Relaxed surfaces of AlPO4 (P-43m)

Miller indices refer to the conventional cell with roughly a = 3.8 Å. A slab's termination, or an adsorbate's site, needn't be the most stable one. Unless it was free, the lattice is the bulk crystal's, which may come from another functional.

A (210) slab (12 Al, 48 O and 12 P atoms), relaxed in r2SCAN:
72
Lattice="7.6509 0 0 0 8.554 0 0 0 24.1847" pbc="T T F"
O 0.159 1.306 6.968
O 2.556 0.681 7.25
O 1.437 3.857 7.455
P 1.136 0.433 7.719
O 6.242 3.325 7.796
Al 0.174 2.76 8.012
O 0.719 7.584 7.998
O 4.532 5.077 8.055
O 4.619 7.538 8.132
Al 3.853 0.41 8.41
P 5.725 4.447 8.688
P 1.979 4.261 8.827
O 6.818 5.515 8.841
O 2.277 5.742 8.991
O 1.036 1.293 9.16
O 3.128 3.396 9.218
Al 4.006 6.371 9.181
O 4.953 1.392 9.305
Al 0.02 6.853 9.501
O 0.728 3.744 9.714
O 2.741 8.34 9.818
O 6.653 8.204 9.973
O 5.369 3.888 10.079
P 5.815 0.821 10.446
P 1.889 0.838 10.54
O 6.77 1.96 10.789
O 4.947 6.305 10.818
Al 3.817 3.432 10.932
O 2.753 1.955 10.998
O 0.894 6.384 10.969
Al 7.544 3.455 11.304
O 0.976 0.372 11.63
O 4.865 0.428 11.581
O 2.699 4.757 11.553
O 6.704 4.847 11.937
P 1.891 5.975 12.061
P 5.717 6 12.124
O 2.878 7.129 12.248
O 1.039 2.993 12.603
O 4.801 3.049 12.554
O 6.524 7.218 12.632
Al 3.719 8.521 12.88
O 6.579 1.466 13.186
O 4.72 5.592 13.215
Al 7.643 8.544 13.253
O 2.944 1.461 13.396
O 1.122 5.67 13.367
P 5.715 2.584 13.645
P 1.99 2.601 13.738
O 1.544 8.088 14.105
O 2.828 3.772 14.211
O 6.566 3.635 14.367
O 4.553 8.232 14.47
Al 3.846 5.122 14.684
O 1.128 2.029 14.88
O 6.953 0.026 14.967
O 4.861 2.129 15.025
Al 0.181 5.604 15.003
O 6.102 6.234 15.194
O 2.993 6.46 15.344
P 5.804 7.715 15.357
P 1.899 7.529 15.496
Al 0.027 3.012 15.775
O 0.794 4.437 16.053
O 0.706 6.898 16.13
Al 4 0.662 16.173
O 4.545 4.392 16.187
O 2.417 0.097 16.389
P 4.961 2.988 16.466
O 5.262 8.118 16.73
O 6.381 2.74 16.935
O 3.985 2.115 17.216

A (210) slab (6 Al, 24 O and 6 P atoms), relaxed in r2SCAN with the first 13 atoms held:
36
Lattice="3.8254 0 0 0 8.554 0 0 0 24.8486" pbc="T T F"
Al 0 6.843 10.714
O 1.028 3.881 11.045
O 2.798 8.222 11.173
P 1.913 0.855 11.569
O 2.798 2.043 11.965
O 1.028 6.384 12.092
Al 0 3.422 12.424
O 1.028 0.46 12.756
O 2.798 4.8 12.884
P 1.913 5.988 13.28
O 2.798 7.175 13.675
O 1.028 2.962 13.803
Al 0 0 14.135
O 1.109 7.498 6.913
Al 0.459 5.758 7.251
O 2.931 6.521 8.085
P 1.956 7.682 8.163
O 2.697 0.481 8.295
O 1.047 4.748 8.635
O 2.754 3.147 9.337
O 1.067 7.462 9.413
Al 3.292 1.54 9.558
P 1.886 4.332 9.85
O 1.112 1.297 10.301
O 2.803 5.455 10.309
O 0.988 5.555 14.387
O 2.8 1.376 14.503
P 1.928 2.545 15.059
O 2.812 3.771 15.399
O 0.88 8.015 15.56
Al 3.772 5.151 15.817
O 2.743 6.552 16.007
O 1.075 2.195 16.209
P 1.554 7.206 16.723
O 0.841 5.869 17.148
O 1.903 8.092 17.858
